Relaxed structures: Fm-3m Pd(100) on Cmcm TaB(111)

8 cells of Pd(100) on 3 of TaB(111), with [01-1] along [11-2]; the film is strained by +1.9% and −1.5% in the plane and −0.2% along its normal. The learned potential PET-MAD placed the film on the substrate, for up to three pairs of terminations. DFT then relaxed up to 6 Å on each side of the interface, with the rest of the substrate held and the rest of the film rigid, and the same atoms of each slab alone.

The interface (B36Pd48Ta36), relaxed in r2SCAN+rVV10:
120
Lattice="3.3637 4.4779 0 -10.2643 4.4779 0 0 0 38.4" pbc="T T F"
B -7.855 3.885 7.649
B -3.312 3.885 7.649
B 1.23 3.886 7.649
Ta -10.133 4.509 7.79
Ta -5.591 4.509 7.79
Ta -1.048 4.509 7.79
Ta -2.131 1.805 8.235
B -4.402 2.53 8.223
B 0.141 2.53 8.223
Ta -7.853 6.283 8.235
Ta -3.31 6.283 8.235
B -5.581 7.008 8.223
B -5.508 3.244 9.755
B -0.965 3.244 9.755
B -6.687 7.722 9.755
Ta -7.779 3.955 9.967
Ta -3.237 3.955 9.967
Ta 1.306 3.955 9.967
Ta 0.21 1.232 10.376
Ta -5.511 5.71 10.376
Ta -0.969 5.71 10.376
B -2.062 1.944 10.572
B -7.784 6.422 10.572
B -3.241 6.422 10.572
B -3.163 2.656 11.95
B 1.38 2.656 11.95
B -4.341 7.134 11.95
Ta -5.434 3.373 12.133
Ta -0.891 3.373 12.133
Ta -6.613 7.851 12.133
Ta -7.707 5.127 12.585
Ta -3.164 5.127 12.585
Ta 1.379 5.127 12.585
B 0.286 1.364 12.772
B -5.436 5.842 12.772
B -0.893 5.842 12.772
B -0.806 2.087 14.135
B -6.528 6.565 14.135
B -1.985 6.565 14.135
Ta -3.078 2.802 14.322
Ta 1.465 2.802 14.322
Ta -4.256 7.28 14.322
Ta -9.892 4.556 14.769
Ta -5.345 4.554 14.778
Ta -0.808 4.553 14.775
B -7.619 5.277 14.96
B -3.078 5.27 14.97
B 1.463 5.277 14.96
B -2.994 1.513 16.342
B -8.71 5.989 16.334
B -4.166 5.991 16.361
Ta -0.723 2.229 16.524
Ta -6.44 6.703 16.521
Ta -1.906 6.691 16.531
Ta -7.529 3.973 16.958
Ta -2.995 3.978 16.996
Ta 1.552 3.984 16.961
B -9.799 4.702 17.131
B -5.251 4.704 17.151
B -0.719 4.688 17.152
B -0.626 0.945 18.513
B -6.354 5.404 18.488
B -1.806 5.389 18.573
Ta -2.932 1.651 18.711
Ta -8.624 6.106 18.716
Ta -4.112 6.126 18.793
Ta -5.216 3.411 19.135
Ta -0.593 3.402 19.146
Ta -6.395 7.892 19.113
B -7.446 4.119 19.239
B 1.674 4.169 19.267
B -2.877 4.078 19.363
Pd -6.475 5.74 20.724
Pd -0.183 0.967 20.798
Pd 1.623 3.076 21.036
Pd -2.183 2.754 21.125
Pd -8.134 3.573 21.139
Pd -4.117 4.481 21.181
Pd -0.388 4.994 21.18
Pd -2.486 6.609 21.208
Pd -8.378 5.636 22.952
Pd -6.721 7.883 22.972
Pd -0.189 2.893 23.056
Pd -6.172 4.083 23.085
Pd 1.519 5.175 23.056
Pd -4.537 6.285 23.116
Pd -3.993 2.426 23.174
Pd -2.289 4.641 23.187
Pd 0.037 0.935 24.999
Pd 1.711 3.178 25.006
Pd -8.12 3.761 25.015
Pd -6.451 5.997 25.012
Pd -2.078 2.644 25.06
Pd -4.26 4.356 25.069
Pd -0.39 4.885 25.05
Pd -2.583 6.596 25.056
Pd -4.027 2.367 26.972
Pd -0.199 2.927 26.972
Pd -6.172 4.046 26.972
Pd -2.345 4.606 26.972
Pd 1.482 5.166 26.972
Pd -8.318 5.725 26.972
Pd -4.491 6.285 26.972
Pd -6.636 7.964 26.972
Pd 0.033 0.967 28.896
Pd -2.112 2.647 28.896
Pd 1.715 3.206 28.896
Pd -8.085 3.766 28.896
Pd -4.258 4.326 28.896
Pd -0.43 4.886 28.896
Pd -6.404 6.005 28.896
Pd -2.576 6.565 28.896
Pd -4.026 2.366 30.809
Pd -0.198 2.926 30.809
Pd -6.171 4.045 30.809
Pd -2.344 4.605 30.809
Pd 1.484 5.165 30.809
Pd -8.317 5.725 30.809
Pd -4.489 6.285 30.809
Pd -6.635 7.964 30.809

The strained slab of Fm-3m Pd(100) alone (Pd48), relaxed in r2SCAN+rVV10:
48
Lattice="3.3637 4.4779 0 -10.2643 4.4779 0 0 0 23.04" pbc="T T F"
Pd 0.04 0.961 6.722
Pd -2.105 2.643 6.721
Pd 1.72 3.201 6.724
Pd -8.078 3.759 6.722
Pd -4.252 4.322 6.721
Pd -0.424 4.883 6.722
Pd -6.399 6.001 6.723
Pd -2.568 6.559 6.721
Pd -4.02 2.363 8.635
Pd -0.195 2.921 8.634
Pd -6.165 4.04 8.635
Pd -2.338 4.602 8.635
Pd 1.488 5.161 8.634
Pd -8.312 5.718 8.635
Pd -4.484 6.28 8.634
Pd -6.631 7.958 8.636
Pd 0.036 0.961 10.56
Pd -2.108 2.642 10.559
Pd 1.718 3.199 10.558
Pd -8.081 3.759 10.559
Pd -4.254 4.321 10.559
Pd -0.425 4.88 10.559
Pd -6.4 5.999 10.559
Pd -2.572 6.559 10.559
Pd -4.022 2.36 12.482
Pd -0.195 2.92 12.482
Pd -6.168 4.039 12.482
Pd -2.341 4.599 12.482
Pd 1.487 5.159 12.482
Pd -8.314 5.718 12.482
Pd -4.486 6.278 12.482
Pd -6.632 7.957 12.482
Pd 0.038 0.96 14.407
Pd -2.108 2.64 14.407
Pd 1.719 3.199 14.407
Pd -8.081 3.759 14.407
Pd -4.253 4.319 14.407
Pd -0.426 4.879 14.407
Pd -6.399 5.998 14.407
Pd -2.572 6.558 14.407
Pd -4.021 2.359 16.319
Pd -0.194 2.919 16.319
Pd -6.167 4.039 16.319
Pd -2.34 4.598 16.319
Pd 1.488 5.158 16.319
Pd -8.313 5.718 16.319
Pd -4.485 6.278 16.319
Pd -6.631 7.957 16.319
